Relaxed structures: amorphous SiO2/HfO2 with an oxide layer of 50% Nd and 50% Ta

Each slab has the added oxide between SiO2 below and HfO2 above. Learned potentials melted, quenched and relaxed it. DFT then relaxed only its middle, for up to 12 steps.

A slab (Hf24Nd4O112Si24Ta4), relaxed in r2SCAN:
168
Lattice="10.5 0 0 0 10.5 0 0 0 29" pbc="T T F"
O 7.251 0.693 5.022
O 4.544 0.043 5.106
O 0.292 7.362 5.053
O 9.718 9.804 5.138
O 3.735 7.748 5.247
O 1.915 9.595 5.178
O 5.562 2.706 5.496
O 0.119 4.393 5.471
Si 0.486 8.895 5.623
Si 3.477 9.357 5.628
Si 5.759 1.071 5.659
Si 8.717 0.44 5.754
O 9.642 1.796 5.753
O 4.323 5.068 5.753
Si 0.344 5.976 5.95
Si 3.5 6.407 6.209
Si 5.507 4.121 6.368
O 1.92 6.02 6.427
Si 10.071 3.192 6.465
O 6.832 5.11 6.5
O 9.479 6.137 6.879
O 8.721 3.647 7.23
O 8.28 10.356 7.226
O 5.866 0.78 7.256
O 0.529 8.757 7.257
O 3.595 9.379 7.257
Si 8.234 5.179 7.367
O 4.152 6.838 7.636
O 6.113 8.684 7.642
O 0.654 3.058 7.681
O 5.189 3.599 7.876
Si 6.819 10.139 7.909
Si 4.563 8.34 8.061
O 0.574 0.648 8.253
Si 0.458 9.596 8.629
Si 0.389 2.13 8.98
O 7.985 5.128 8.991
Si 4.695 3.149 9.307
O 3.217 3.739 9.464
O 9.602 9.171 9.451
O 6.752 10.433 9.522
O 4.67 1.536 9.621
O 9.494 2.784 9.596
O 4.378 8.565 9.578
O 1.635 9.407 9.776
Si 8.77 4.196 10.095
O 1.361 2.247 10.281
O 5.625 3.846 10.421
Si 5.658 0.611 10.525
Si 2.38 3.425 10.803
O 9.768 5.269 10.756
Si 4.462 8.408 11.146
Si 9.374 9.277 11.07
O 1.707 4.813 11.249
O 9.21 0.397 11.374
O 7.939 3.554 11.37
Si 1.771 9.234 11.429
O 4.933 9.988 11.508
O 5.62 7.404 11.559
O 2.959 8.082 11.625
O 8.084 8.466 11.552
O 6.278 1.593 11.651
Si 6.374 3.236 11.711
O 0.236 8.786 11.839
Si 0.278 4.972 11.988
O 3.318 3 12.056
O 2.279 10.386 12.422
O 10.395 3.464 12.542
Si 6.991 7.624 12.462
Ta 9.514 1.792 12.632
O 7.528 6.216 12.937
O 5.84 3.791 13.101
O 0.299 6.046 13.152
O 6.464 8.629 13.643
O 7.973 1.986 13.748
O 0.033 0.909 13.75
Ta 3.806 3.787 13.779
Nd 4.091 10.485 13.865
O 2.144 4.305 14.393
O 4.548 5.584 14.408
O 3.692 8.344 14.507
O 4.091 2.237 14.647
Nd 7.392 5.063 14.844
Hf 0.726 5.716 15.054
Si 4.017 6.927 15.207
O 8.482 9.899 15.396
Ta 7.681 1.206 15.47
Nd 0.358 9.825 15.482
O 6.001 0.159 15.622
O 9.566 4.916 15.61
O 8.001 7.082 15.588
Hf 6.867 8.622 15.614
O 0.277 7.549 15.808
O 2.664 6.448 16.006
O 9.356 1.704 16.18
O 5.284 7.241 16.231
O 2.135 0.666 16.389
O 6.739 2.624 16.386
Nd 9.336 6.785 17.542
O 3.919 2.651 17.742
O 0.801 5.159 17.749
O 7.115 8.387 17.708
O 0.005 10.185 17.76
O 4.237 0.186 17.918
O 7.559 0.582 17.905
Hf 5.74 1.588 17.871
O 7.299 5.542 17.863
Ta 2.504 1.385 18.03
O 4.208 5.361 17.995
Hf 2.4 6.439 18.041
Hf 9.47 1.421 18.136
O 0.788 2.329 18.121
Hf 5.699 6.86 18.308
O 3.802 7.883 18.478
O 1.07 7.772 18.631
O 6.006 3.05 19.239
O 9.13 3.098 19.186
Hf 0.63 4.047 19.405
Hf 7.504 9.508 19.398
Hf 4.123 4.036 19.458
Hf 7.615 4.419 19.484
O 9.093 8.281 19.489
Hf 0.299 9.291 19.513
Hf 4.233 9.5 19.517
O 2.28 0.053 19.646
O 2.436 2.927 19.726
O 5.883 8.284 19.832
O 5.824 0.363 19.883
O 2.337 5.47 19.901
O 9.368 5.48 19.895
O 9.282 0.337 19.954
O 5.809 5.546 19.987
O 0.567 4.389 21.578
O 4.067 4.387 21.576
O 7.564 4.39 21.579
O 0.569 9.64 21.575
O 4.065 9.636 21.577
O 7.564 9.639 21.574
O 0.567 1.666 21.771
O 4.066 1.663 21.771
O 7.565 1.665 21.77
O 0.565 6.915 21.769
O 4.066 6.912 21.771
O 7.565 6.914 21.77
Hf 2.315 0.549 22.062
Hf 5.815 0.549 22.061
Hf 9.316 0.552 22.058
Hf 2.315 5.798 22.059
Hf 5.815 5.798 22.062
Hf 9.315 5.8 22.062
Hf 0.567 3.135 23.162
Hf 4.067 3.134 23.16
Hf 7.566 3.134 23.162
Hf 0.567 8.385 23.158
Hf 4.066 8.382 23.16
Hf 7.566 8.385 23.158
O 2.317 4.426 23.533
O 5.813 4.425 23.534
O 9.316 4.428 23.535
O 2.315 9.675 23.534
O 5.816 9.676 23.533
O 9.315 9.678 23.528
O 2.316 1.985 23.589
O 5.817 1.985 23.587
O 9.316 1.986 23.586
O 2.315 7.234 23.584
O 5.816 7.235 23.587
O 9.316 7.237 23.586

A slab (Hf24Nd4O112Si24Ta4), relaxed in r2SCAN:
168
Lattice="10.5 0 0 0 10.5 0 0 0 29" pbc="T T F"
O 6.674 5.241 5.002
O 9.338 4.465 5.143
O 5.724 2.921 5.246
O 8.583 6.984 5.231
O 5.652 0.36 5.376
O 0.932 2.723 5.519
O 3.814 4.537 5.457
O 0.122 8.522 5.474
O 7.84 9.416 5.47
Si 8.158 5.497 5.632
O 5.369 8.294 5.622
O 1.144 0.239 5.717
Si 5.435 4.437 5.701
O 3.397 1.702 5.809
O 3.029 6.829 5.838
Si 9.041 8.372 5.888
Si 5.002 1.686 5.992
Si 6.322 9.556 6.036
Si 0.051 3.935 6.096
Si 1.845 1.586 6.219
O 1.177 5.092 6.319
Si 1.333 9.261 6.32
Si 2.759 5.348 6.42
O 2.973 9.179 6.363
Si 4.019 7.942 6.454
O 5.596 4.886 7.263
O 8.157 5.403 7.259
O 5.412 1.902 7.537
O 9.838 3.473 7.491
O 8.956 8.503 7.51
O 6.14 9.698 7.654
O 1.737 1.59 7.839
O 4.577 7.365 7.89
O 0.969 8.95 7.877
O 3.217 5.222 8.002
Si 8.679 4.283 8.309
Si 4.744 5.787 8.316
Si 9.995 9.21 8.522
O 9.903 0.354 8.572
O 7.448 3.324 8.768
Si 6.298 2.209 8.876
Si 0.848 1.075 9.079
Si 6.128 9.954 9.225
O 6.979 0.826 9.4
O 9.15 4.992 9.69
O 1.962 0.135 9.778
O 4.655 10.224 9.832
O 5.138 5.598 9.853
O 6.924 8.748 9.928
O 9.647 8.6 9.98
O 5.403 2.691 10.142
O 0.415 2.153 10.188
Si 3.227 10.075 10.594
Si 8.248 8.396 10.781
O 2.94 8.511 10.757
Si 8.448 5.251 11.136
O 8.047 6.85 11.225
O 7.17 4.301 11.333
O 2.923 5.577 11.374
Si 4.558 5.598 11.398
Si 6.018 3.194 11.564
Si 0.219 1.875 11.789
O 3.249 0.317 12.083
O 9.118 1.801 12.053
Hf 2.133 7.31 12.061
O 8.171 9.429 12.063
O 0.668 0.327 12.214
O 4.8 4.109 12.191
O 5.193 6.769 12.255
O 9.387 4.941 12.403
O 0.242 7.077 12.381
O 6.513 1.956 12.491
O 1.07 2.925 12.627
Ta 7.871 0.637 12.966
Si 1.989 0.027 13.122
Si 9.862 6.156 13.395
O 2.183 8.929 13.484
Nd 2.499 4.188 13.704
O 2.785 6.496 13.753
Nd 6.579 7.765 13.814
O 8.676 6.944 14.078
O 6.622 10.209 14.051
O 1.745 0.848 14.498
O 0.369 5.463 14.537
O 8.962 0.769 14.588
O 4.737 8.293 15.129
Ta 2.997 7.869 15.153
O 4.035 3.488 15.381
O 6.118 5.724 15.63
Hf 0.169 1.24 15.727
O 8.553 4.836 15.839
O 0.684 3.112 15.852
O 7.444 8.24 16.134
O 2.183 9.207 16.16
Ta 5.535 4.099 16.321
O 2.646 6.395 16.297
Nd 7.277 10.474 16.274
Ta 10.274 4.948 16.367
O 6.629 2.54 16.454
Hf 7.669 6.498 16.949
O 9.186 1.167 17.34
O 1.18 0.722 17.42
O 9.725 6.58 17.373
Nd 2.576 2.679 17.602
O 4.237 4.441 17.799
O 1.341 4.743 17.788
O 3.971 0.783 17.883
O 9.48 3.892 17.926
O 6.764 4.57 18.037
O 3.97 7.966 18.046
Hf 2.649 9.681 18.062
Hf 7.92 2.599 18.256
Hf 2.615 6.333 18.304
O 1.413 7.954 18.322
O 6.818 0.545 18.441
O 6.886 7.24 18.672
Hf 0.075 0.792 19.361
O 1.194 2.578 19.432
Hf 5.222 0.981 19.468
Hf 5.339 4.247 19.537
Hf 0.152 4.315 19.538
Hf 10.347 7.611 19.511
Hf 5.275 7.832 19.507
O 6.523 2.661 19.738
O 1.645 10.167 19.689
O 9.492 9.479 19.844
O 4.02 2.711 19.86
O 1.318 6.03 19.891
O 4.231 6.089 19.89
O 9.187 2.448 19.957
O 9.251 5.994 20.014
O 4.425 9.635 19.958
O 5.236 0.818 21.616
O 10.487 0.827 21.621
O 5.23 4.322 21.611
O 10.481 4.335 21.618
O 5.237 7.817 21.619
O 10.489 7.841 21.628
O 2.706 0.825 21.813
O 7.956 0.826 21.817
O 2.701 4.324 21.804
O 7.953 4.331 21.811
O 2.707 7.827 21.816
O 7.959 7.83 21.823
Hf 3.817 2.575 22.093
Hf 9.066 2.58 22.098
Hf 3.821 6.074 22.095
Hf 9.071 6.08 22.107
Hf 3.822 9.575 22.1
Hf 9.075 9.58 22.112
Hf 1.233 0.829 23.206
Hf 6.482 0.823 23.204
Hf 1.233 4.328 23.201
Hf 6.479 4.324 23.199
Hf 1.239 7.83 23.211
Hf 6.484 7.822 23.208
O 2.376 2.579 23.623
O 5.181 2.575 23.57
O 7.624 2.576 23.623
O 10.432 2.587 23.572
O 2.383 6.074 23.622
O 5.186 6.067 23.573
O 7.628 6.073 23.632
O 10.44 6.084 23.581
O 2.382 9.58 23.628
O 5.187 9.571 23.577
O 7.628 9.576 23.634
O 10.438 9.588 23.592

A slab (Hf24Nd4O112Si24Ta4), relaxed in r2SCAN:
168
Lattice="10.5 0 0 0 10.5 0 0 0 30" pbc="T T F"
O 9.456 5.36 5.466
O 6.75 5.894 5.488
O 4.896 7.964 5.462
O 4.37 0.25 5.763
O 1.628 4.806 5.849
O 0.571 7.324 5.763
O 4.18 5.397 5.92
O 2.514 9.02 5.864
Si 5.356 6.507 6.081
O 6.089 2.103 6.229
O 3.513 2.834 6.207
Si 0.357 5.767 6.202
Si 4.083 9.208 6.187
O 0.042 10.028 6.217
Si 8.049 5.33 6.293
Si 1.043 8.726 6.423
Si 3.06 4.377 6.521
Si 4.574 1.642 6.581
O 7.927 3.803 6.801
O 8.487 1.21 6.998
Si 7.349 2.369 7.21
Si 9.803 0.37 7.421
O 8.207 6.273 7.614
O 5.62 6.753 7.664
O 0.142 5.611 7.822
O 4.476 9.098 7.767
O 1.114 8.47 8.015
O 0.369 1.413 8.125
O 2.906 4.525 8.145
O 4.504 1.344 8.185
O 9.441 9.755 8.549
Si 4.758 7.742 8.601
O 6.78 2.412 8.746
Si 9.351 6.058 8.727
O 3.315 7.041 8.768
O 9.231 3.137 9.23
Si 0.017 8.71 9.173
Si 5.59 1.457 9.384
Si 3.107 5.519 9.426
Si 0.034 2.164 9.502
O 9.736 7.379 9.557
O 6.188 0.048 9.855
O 5.394 8.066 10.036
O 1.454 2.724 10.094
O 8.736 5.326 10.053
Si 8.17 3.8 10.349
O 4.27 4.869 10.383
O 1.843 5.849 10.409
O 0.622 9.433 10.436
O 9.929 1.251 10.707
O 5.053 2.235 10.655
O 6.653 4.224 10.743
Si 6.158 9.277 10.877
O 7.587 8.632 11.171
Si 4.989 3.711 11.357
O 2.565 8.297 11.514
O 2.32 0.599 11.573
Si 2.057 2.238 11.556
Si 1.641 9.617 11.656
O 8.79 3.316 11.776
Si 2.028 6.752 11.764
Nd 7.811 6.642 11.946
Si 9.737 2.051 12.109
O 3.316 3.083 12.1
O 5.397 9.622 12.247
O 0.52 6.904 12.432
O 0.759 2.491 12.569
O 3.054 6.083 12.763
O 5.558 3.796 12.949
O 0.797 9.511 13.073
O 9.245 1.06 13.24
O 8.735 7.727 13.705
Si 5.162 9.636 13.892
O 6.648 5.954 14.025
Ta 0.094 7.795 14.113
Si 6.594 4.302 14.203
O 3.941 8.601 14.178
O 4.936 0.638 14.38
Ta 0.161 0.6 14.507
O 8.075 3.754 14.475
Nd 3.78 2.55 14.594
Hf 3.382 6.746 14.637
O 6.44 8.914 14.644
O 1.782 1.317 14.845
O 1.46 6.905 15.029
O 3.737 4.852 15.145
O 0.081 9.326 15.336
Hf 7.454 7.502 15.487
O 5.875 3.681 15.555
O 9.569 6.689 15.674
O 9.639 1.183 15.91
O 3.893 6.888 16.624
Nd 7.881 2.791 16.66
O 3.506 3.018 17.021
Hf 4.616 4.824 17.009
O 6.445 6.489 16.95
O 10.118 3.939 17.058
O 8.133 8.583 17.126
Ta 10.177 5.774 17.221
Nd 10.266 9.926 17.561
O 1.227 6.188 18.139
O 1.061 1.304 18.243
O 5.946 3.705 18.151
O 8.915 1.168 18.397
O 8.817 6.195 18.399
Hf 3.353 7.433 18.417
O 1.754 8.74 18.394
Hf 2.907 2.012 18.58
Hf 7.005 7.706 18.603
O 4.806 1.046 18.697
O 3.672 5.41 18.778
O 5.066 8.413 18.819
O 8.504 3.508 18.892
Ta 10.318 2.777 19.053
O 1.657 3.553 19.142
O 7.144 9.476 19.711
Hf 5.588 2.983 19.942
O 10.119 9.628 19.914
Hf 5.138 10.19 20.049
Hf 1.61 5.446 20.096
Hf 8.536 0.328 20.164
Hf 8.329 5.105 20.228
O 10.302 4.455 20.265
O 7.168 6.799 20.377
Hf 1.444 8.891 20.388
O 3.232 9.867 20.353
O 3.658 2.481 20.461
O 2.852 7.16 20.458
O 6.731 1.411 20.572
O 10.147 1.774 20.62
O 0.265 7.046 20.62
O 6.808 4.117 20.897
O 1.632 0.371 22.233
O 5.142 0.371 22.235
O 8.633 0.37 22.238
O 1.632 5.622 22.233
O 5.139 5.622 22.235
O 8.633 5.619 22.237
O 1.631 2.895 22.426
O 5.134 2.896 22.428
O 8.631 2.894 22.434
O 1.634 8.146 22.425
O 5.136 8.146 22.429
O 8.634 8.145 22.431
Hf 3.384 1.782 22.717
Hf 6.883 1.779 22.722
Hf 10.382 1.78 22.72
Hf 3.385 7.032 22.717
Hf 6.885 7.029 22.721
Hf 10.383 7.031 22.719
Hf 1.633 4.366 23.815
Hf 5.134 4.366 23.818
Hf 8.633 4.365 23.82
Hf 1.635 9.616 23.816
Hf 5.137 9.616 23.818
Hf 8.636 9.615 23.82
O 3.385 0.408 24.186
O 6.884 0.406 24.196
O 10.384 0.408 24.193
O 3.382 3.218 24.241
O 6.881 3.215 24.248
O 10.384 3.217 24.245
O 3.383 5.658 24.187
O 6.883 5.656 24.194
O 10.382 5.658 24.192
O 3.385 8.468 24.243
O 6.885 8.465 24.247
O 10.387 8.467 24.243

A slab (Hf24Nd4O112Si24Ta4), relaxed in r2SCAN:
168
Lattice="10.5 0 0 0 10.5 0 0 0 30" pbc="T T F"
O 3.771 7.743 5.438
O 9.585 5.311 5.542
O 9.933 0.17 5.716
O 9.465 2.635 5.665
O 1.26 6.575 5.715
O 5.697 9.625 5.719
O 1.648 9.165 5.816
O 7.476 1.032 6.079
Si 2.315 7.725 6.134
O 9.752 8.157 6.095
O 6.062 6.858 6.209
Si 5.131 8.196 6.225
Si 10.224 6.617 6.28
Si 9.016 1.282 6.432
O 4.958 1.707 6.415
Si 0.182 9.459 6.432
Si 6.038 0.501 6.542
Si 9.757 3.975 6.47
O 5.662 4.224 6.784
O 0.708 3.971 7.187
Si 4.71 3.021 7.353
O 3.136 3.356 7.381
Si 5.891 5.716 7.383
O 8.655 4.036 7.658
O 2.402 7.455 7.744
O 4.741 8.423 7.796
O 9.818 6.382 7.851
O 0.458 9.829 8.008
O 6.136 0.165 8.101
O 9.345 1.273 8.053
Si 1.774 3.389 8.252
O 4.539 5.926 8.275
O 7.151 5.95 8.372
Si 8.667 5.42 8.492
Si 3.788 7.325 8.551
O 1.317 1.88 8.683
Si 0.189 0.711 8.842
O 5.104 2.772 8.898
O 1.767 4.307 9.615
Si 6.556 10.418 9.663
O 7.973 9.618 9.924
O 9.094 5.017 9.967
O 3.519 7.978 9.976
O 10.363 0.097 10.313
O 6.741 1.379 10.337
Si 5.852 2.728 10.318
O 5.471 9.558 10.473
O 6.786 4.004 10.668
Si 9.31 9.421 10.794
O 9.699 7.821 10.878
Si 8.27 4.364 11.224
Si 1.8 4.849 11.159
Si 4.225 8.814 11.162
O 2.864 6.036 11.337
O 4.657 2.681 11.379
O 0.435 5.527 11.76
O 3.202 9.942 11.75
O 8.975 3.094 11.858
Si 9.718 6.578 11.976
O 2.339 3.673 12.161
O 8.351 5.719 12.178
O 4.604 7.692 12.297
O 9.296 9.774 12.418
Si 3.917 3.463 12.585
Si 3.765 6.33 12.677
O 4.609 4.926 12.812
O 6.329 0.161 13.058
O 1.296 1.014 13.107
Si 2.304 10.283 13.068
O 1.321 8.966 13.268
Nd 9.627 1.696 13.406
O 9.923 7.35 13.458
Si 10.225 8.97 13.524
O 4.136 2.453 13.824
O 2.91 6.521 14.021
Ta 5.418 1.056 14.253
O 3.468 10.286 14.283
O 9.744 3.337 14.936
O 9.836 9.771 14.872
O 6.753 2.153 14.963
Nd 1.225 6.373 15.416
O 1.767 3.997 15.712
O 5.16 4.802 15.702
O 5.358 0.175 16.041
O 4.584 8.068 16.129
O 1.816 8.788 16.139
Ta 3.462 9.764 16.219
Ta 0.271 3.347 16.446
O 2.63 0.891 16.714
O 9.817 7.721 16.739
O 10.218 1.382 16.751
Ta 4.721 6.191 16.754
Hf 0.023 9.611 16.794
Nd 6.047 2.993 16.941
O 10.189 5.057 17.113
O 2.798 6.137 17.205
O 6.506 6.756 17.233
Nd 6.757 9.085 17.161
O 8.791 10.095 17.975
O 3.894 9.803 18.192
O 5.191 4.853 18.347
O 4.407 2.306 18.539
O 8.005 2.514 18.492
O 1 2.669 18.542
Hf 9.725 6.592 18.462
O 0.912 10.491 18.606
Hf 2.78 1.087 18.742
O 0.963 7.895 18.712
Hf 9.681 1.323 18.763
O 8.016 7.757 18.84
O 4.501 7.29 18.96
O 8.28 5.261 19.215
Hf 2.472 6.528 19.161
Hf 6.471 6.341 19.304
O 6.303 9.835 19.399
O 0.644 5.511 19.556
Hf 4.602 3.606 20.128
Hf 4.503 9.023 20.083
Hf 7.834 3.583 20.249
O 2.975 4.869 20.155
Hf 1.173 3.737 20.256
Hf 0.943 9.217 20.275
Hf 8.087 9.154 20.27
O 2.818 10.275 20.366
O 9.645 10.473 20.421
O 2.756 2.417 20.624
O 9.763 2.737 20.583
O 6.195 4.872 20.635
O 6.24 2.381 20.713
O 2.668 7.801 20.725
O 9.765 7.847 20.69
O 6.287 7.767 20.787
O 4.502 3.665 22.346
O 8.001 3.667 22.349
O 0.997 3.666 22.352
O 1.002 8.917 22.362
O 4.503 8.918 22.362
O 8.005 8.92 22.363
O 1.001 1.139 22.549
O 4.501 1.138 22.549
O 1.003 6.391 22.55
O 4.503 6.392 22.545
O 8.001 1.139 22.556
O 8.002 6.394 22.551
Hf 2.751 2.256 22.832
Hf 6.251 2.254 22.834
Hf 9.75 2.257 22.838
Hf 2.753 7.508 22.843
Hf 6.252 7.509 22.842
Hf 9.753 7.51 22.844
Hf 1.001 4.92 23.936
Hf 4.501 4.918 23.931
Hf 8 4.918 23.934
Hf 1.001 10.173 23.945
Hf 4.501 10.173 23.946
Hf 8.001 10.171 23.949
O 2.752 3.627 24.302
O 6.25 3.625 24.303
O 9.748 3.626 24.309
O 2.751 8.879 24.316
O 6.253 8.877 24.318
O 9.754 8.879 24.319
O 2.751 0.823 24.367
O 6.248 0.82 24.37
O 9.752 0.822 24.371
O 2.753 6.067 24.364
O 6.249 6.066 24.363
O 9.751 6.067 24.364

A slab (Hf24Nd4O112Si24Ta4), relaxed in r2SCAN:
168
Lattice="10.5 0 0 0 10.5 0 0 0 30" pbc="T T F"
O 0.125 0.099 5.409
O 0.422 7.996 5.466
O 2.744 9.601 5.615
O 8.546 9.056 5.712
O 8.246 1.367 5.833
Si 1.164 9.407 5.874
O 7.656 3.997 6.017
O 8.871 6.288 5.976
Si 9.131 0.048 6.115
Si 9.46 7.758 6.196
O 4.395 0.877 6.565
O 6.388 6.367 6.552
O 4.925 8.612 6.63
Si 7.792 2.586 6.823
Si 7.702 5.45 6.752
Si 3.871 9.848 6.8
O 3.899 6.18 7.273
Si 5.206 7.167 7.313
O 3.931 3.467 7.377
O 6.352 2.299 7.476
O 1.158 9.436 7.486
Si 4.771 2.083 7.608
O 9.299 10.493 7.745
O 9.624 7.905 7.832
O 8.867 2.793 8.034
Si 3.706 4.853 8.208
Si 10.282 9.322 8.292
O 7.91 5.144 8.357
O 3.472 9.816 8.388
O 2.251 5.004 8.907
O 5.641 7.363 8.878
O 4.45 1.598 9.122
Si 8.786 3.986 9.145
O 10.35 4.239 9.427
O 4.774 5 9.466
Si 3.616 0.279 9.671
O 0.006 9.505 9.837
O 2.105 0.764 10.073
Si 1.215 4.744 10.098
Si 5.37 6.386 10.116
O 8.094 3.924 10.632
O 6.795 6.194 10.848
Si 0.919 10.428 10.794
O 0.852 6.101 10.922
O 4.274 9.914 10.891
O 4.292 7.161 11.059
O 1.841 3.707 11.211
O 10.36 0.874 11.599
Si 7.701 5.144 11.665
O 1.59 9.371 11.76
Si 4.393 8.582 11.868
O 9.072 5.822 12.276
Si 0.169 6.178 12.392
O 5.951 8.51 12.417
O 8.583 9.576 12.549
Si 2.159 3.966 12.784
Si 9.704 0.218 12.93
O 6.685 4.691 12.863
O 3.621 4.776 12.918
O 6.394 0.381 13.061
O 0.558 7.532 13.138
O 3.324 8.561 13.101
Si 7.076 9.392 13.164
O 0.96 5.028 13.297
Si 1.63 8.786 13.313
O 5.022 2.595 13.637
O 0.496 10.134 13.793
O 8.962 1.323 13.852
O 2.057 2.863 13.933
Ta 5.146 4.398 13.997
Si 5.746 1.254 14.206
O 7.269 8.889 14.697
O 1.865 8.664 15.049
O 4.638 0.528 15.133
O 6.779 1.819 15.291
O 6.493 4.766 15.511
O 4.037 4.478 15.621
Ta 8.706 1.559 15.746
Nd 1.289 4.336 15.702
O 10.344 2.418 15.837
O 9.526 5.005 15.764
O 4.687 7.764 15.814
Nd 1.357 0.603 15.86
O 10.028 7.693 15.936
O 9.428 10.425 16.232
Si 1.072 7.976 16.298
Hf 8.321 8.54 16.391
Hf 4.969 9.474 16.505
Ta 8.031 4.907 16.697
Nd 4.514 2.394 16.927
O 1.767 6.598 16.881
O 7.447 6.742 16.935
O 2.267 2.689 16.971
O 8.008 2.923 17.044
O 6.958 10.066 17.009
O 3.286 10.337 17.146
Nd 5.06 6.095 17.184
O 1.026 9.124 17.454
O 5.751 4.011 18.245
O 5.5 8.79 18.456
O 8.456 8.67 18.576
O 0.833 1.173 18.673
O 5.963 1.235 18.689
O 0.723 4.629 18.669
O 8.42 4.705 18.687
O 3.308 4.751 18.664
O 8.43 1.104 18.92
O 3.013 8.093 18.896
Hf 2.155 10.059 18.919
O 3.373 1.444 18.951
Hf 1.99 6.303 18.968
Ta 7.088 10.048 19.03
Hf 1.874 2.943 19.07
Hf 7.287 2.908 19.08
O 5.479 6.419 19.742
O 0.373 6.706 20.028
Hf 9.736 4.778 20.222
Hf 4.546 8.148 20.233
O 0.444 9.725 20.218
Hf 9.945 1.072 20.26
Hf 4.624 4.666 20.272
Hf 9.519 8.184 20.306
Hf 4.69 1.242 20.393
O 0.393 2.904 20.477
O 5.794 2.985 20.592
O 5.837 9.953 20.551
O 8.449 3.074 20.735
O 3.267 10 20.694
O 3.174 3.095 20.757
O 3.153 6.365 20.763
O 8.508 6.465 20.81
O 8.385 9.944 20.759
O 4.359 1.223 22.398
O 9.612 1.225 22.41
O 4.36 4.73 22.403
O 9.611 4.727 22.411
O 4.359 8.223 22.4
O 9.612 8.222 22.41
O 1.833 1.223 22.596
O 7.084 1.224 22.6
O 1.83 4.727 22.59
O 7.085 4.725 22.6
O 1.829 8.221 22.596
O 7.084 8.225 22.602
Hf 2.949 2.976 22.878
Hf 8.202 2.974 22.89
Hf 2.95 6.474 22.883
Hf 8.202 6.476 22.894
Hf 2.947 9.972 22.88
Hf 8.2 9.975 22.892
Hf 0.367 1.223 23.991
Hf 5.61 1.223 23.985
Hf 0.368 4.724 23.992
Hf 5.614 4.725 23.988
Hf 0.365 8.222 23.994
Hf 5.609 8.224 23.988
O 1.514 2.977 24.407
O 4.317 2.975 24.352
O 6.758 2.974 24.412
O 9.571 2.974 24.365
O 1.514 6.47 24.414
O 4.316 6.483 24.361
O 6.757 6.473 24.416
O 9.569 6.48 24.371
O 1.515 9.971 24.413
O 4.316 9.976 24.353
O 6.758 9.975 24.416
O 9.573 9.976 24.363
